Relaxed structures from a DFT study of these cases:
- Br in place of one Rh atom 1.8 Å below the Rh(100) surface
- Br in place of one Rh atom 3.7 Å below the Rh(100) surface

They can include metastable forms, forms that only their symmetry keeps from distorting, and reference structures, such as a clean host or a free molecule. Many lattices were held, and may come from another functional. Learned potentials proposed many of the starting structures, and made any amorphous part.

A slab (1 Br and 47 Rh atoms), relaxed in rev-vdW-DF2 with the first 16 atoms held:
48
Lattice="7.6136 0 0 0 7.6136 0 0 0 23" pbc="T T F"
Rh 1.903 0 5.5
Rh 5.71 0 5.5
Rh 0 1.903 5.5
Rh 3.807 1.903 5.5
Rh 1.903 3.807 5.5
Rh 5.71 3.807 5.5
Rh 0 5.71 5.5
Rh 3.807 5.71 5.5
Rh 0 0 7.403
Rh 3.807 0 7.403
Rh 1.903 1.903 7.403
Rh 5.71 1.903 7.403
Rh 0 3.807 7.403
Rh 3.807 3.807 7.403
Rh 1.903 5.71 7.403
Rh 5.71 5.71 7.403
Rh 1.907 0.009 9.301
Rh 5.708 0.005 9.294
Rh 3.81 1.903 9.301
Rh 7.611 1.903 9.293
Rh 1.907 3.798 9.301
Rh 5.708 3.802 9.294
Rh 3.811 5.71 9.3
Rh 7.606 5.71 9.295
Rh 1.895 1.903 11.206
Rh 5.721 1.903 11.221
Rh 0.002 3.82 11.212
Rh 3.806 3.811 11.219
Rh 1.899 5.71 11.22
Rh 5.708 5.71 11.205
Rh 0.002 7.6 11.212
Rh 3.806 7.609 11.219
Rh 0.012 1.903 13.125
Rh 3.801 1.903 13.079
Rh 1.909 3.838 13.127
Rh 5.719 3.818 13.092
Rh 0.033 5.71 13.12
Rh 1.909 7.583 13.127
Rh 5.719 7.602 13.092
Rh 3.787 5.71 13.15
Rh 3.824 0.045 14.918
Rh 1.925 1.903 14.919
Rh 5.706 1.903 14.923
Rh 3.824 3.762 14.918
Rh 5.657 5.71 14.945
Rh 0.001 0.039 14.951
Rh 0.001 3.767 14.951
Br 7.591 5.71 16.619

A slab (1 Br and 47 Rh atoms), relaxed in rev-vdW-DF2 with the first 16 atoms held:
48
Lattice="7.6136 0 0 0 7.6136 0 0 0 23" pbc="T T F"
Rh 1.903 0 5.5
Rh 5.71 0 5.5
Rh 0 1.903 5.5
Rh 3.807 1.903 5.5
Rh 1.903 3.807 5.5
Rh 5.71 3.807 5.5
Rh 0 5.71 5.5
Rh 3.807 5.71 5.5
Rh 0 0 7.403
Rh 3.807 0 7.403
Rh 1.903 1.903 7.403
Rh 5.71 1.903 7.403
Rh 0 3.807 7.403
Rh 3.807 3.807 7.403
Rh 1.903 5.71 7.403
Rh 5.71 5.71 7.403
Rh 0 1.903 9.299
Rh 3.807 1.903 9.297
Rh 1.905 3.809 9.29
Rh 5.709 3.809 9.29
Rh 0 5.71 9.297
Rh 3.807 5.71 9.299
Rh 1.905 7.612 9.29
Rh 5.708 7.612 9.29
Rh 0 0.028 11.221
Rh 3.807 0.001 11.202
Rh 1.875 1.903 11.221
Rh 5.738 1.903 11.221
Rh 0 3.779 11.221
Rh 3.807 3.806 11.202
Rh 1.902 5.71 11.202
Rh 5.712 5.71 11.202
Rh 1.881 0.023 13.08
Rh 5.733 0.023 13.08
Rh 3.807 1.903 13.104
Rh 1.881 3.784 13.08
Rh 5.733 3.784 13.08
Rh 0 5.71 13.104
Rh 3.807 5.71 13.109
Rh 0 0.01 14.875
Rh 1.894 1.903 14.875
Rh 5.72 1.903 14.875
Rh 0 3.797 14.875
Rh 3.807 3.821 14.92
Rh 1.918 5.71 14.92
Rh 5.696 5.71 14.92
Rh 3.807 7.599 14.92
Br 0 1.903 16.628

A slab (1 Br and 47 Rh atoms), relaxed in rev-vdW-DF2 with the first 16 atoms held:
48
Lattice="7.6136 0 0 0 7.6136 0 0 0 23" pbc="T T F"
Rh 1.903 0 5.5
Rh 5.71 0 5.5
Rh 0 1.903 5.5
Rh 3.807 1.903 5.5
Rh 1.903 3.807 5.5
Rh 5.71 3.807 5.5
Rh 0 5.71 5.5
Rh 3.807 5.71 5.5
Rh 0 0 7.403
Rh 3.807 0 7.403
Rh 1.903 1.903 7.403
Rh 5.71 1.903 7.403
Rh 0 3.807 7.403
Rh 3.807 3.807 7.403
Rh 1.903 5.71 7.403
Rh 5.71 5.71 7.403
Rh 0 1.903 9.303
Rh 3.807 1.903 9.287
Rh 1.905 3.809 9.296
Rh 5.709 3.808 9.296
Rh 0 5.71 9.287
Rh 3.807 5.71 9.296
Rh 1.905 7.612 9.296
Rh 5.709 7.612 9.295
Rh 0 0.02 11.225
Rh 3.807 0.013 11.205
Rh 1.883 1.903 11.225
Rh 5.73 1.903 11.225
Rh 0 3.787 11.225
Rh 3.807 3.794 11.205
Rh 1.891 5.71 11.205
Rh 5.723 5.71 11.205
Rh 3.807 1.903 13.075
Rh 1.911 3.815 13.089
Rh 5.702 3.815 13.089
Rh 0 5.71 13.075
Rh 3.807 5.71 13.064
Rh 1.911 7.606 13.089
Rh 5.702 7.606 13.089
Br 0.001 1.904 14.233
Rh 3.807 3.882 14.939
Rh 1.978 5.71 14.939
Rh 5.635 5.71 14.939
Rh 3.807 7.539 14.939
Rh 2.196 1.903 15.135
Rh 5.419 1.903 15.135
Rh 0 4.099 15.135
Rh 0 7.322 15.134

A slab (1 Br and 47 Rh atoms), relaxed in rev-vdW-DF2 with the first 16 atoms held:
48
Lattice="7.6136 0 0 0 7.6136 0 0 0 23" pbc="T T F"
Rh 1.903 0 5.5
Rh 5.71 0 5.5
Rh 0 1.903 5.5
Rh 3.807 1.903 5.5
Rh 1.903 3.807 5.5
Rh 5.71 3.807 5.5
Rh 0 5.71 5.5
Rh 3.807 5.71 5.5
Rh 0 0 7.403
Rh 3.807 0 7.403
Rh 1.903 1.903 7.403
Rh 5.71 1.903 7.403
Rh 0 3.807 7.403
Rh 3.807 3.807 7.403
Rh 1.903 5.71 7.403
Rh 5.71 5.71 7.403
Rh 1.902 0 9.299
Rh 5.711 0 9.299
Rh 0 1.881 9.277
Rh 3.807 1.904 9.299
Rh 1.926 3.807 9.277
Rh 5.688 3.807 9.277
Rh 0 5.732 9.277
Rh 3.807 5.709 9.299
Rh 0 0 11.235
Rh 1.95 1.857 11.227
Rh 5.664 1.857 11.227
Rh 3.807 3.807 11.235
Rh 1.95 5.757 11.227
Rh 5.664 5.757 11.227
Rh 3.807 0 11.251
Br 0.002 3.806 11.437
Rh 1.91 0 13.179
Rh 5.703 0 13.179
Rh 0 1.862 13.208
Rh 3.807 1.897 13.179
Rh 1.945 3.807 13.208
Rh 5.669 3.807 13.207
Rh 3.807 5.717 13.179
Rh 0 5.752 13.207
Rh 0 0 15.024
Rh 3.807 0 15.013
Rh 1.914 1.893 15.022
Rh 5.7 1.893 15.022
Rh 0 3.807 14.988
Rh 3.807 3.806 15.024
Rh 1.914 5.72 15.022
Rh 5.7 5.72 15.022
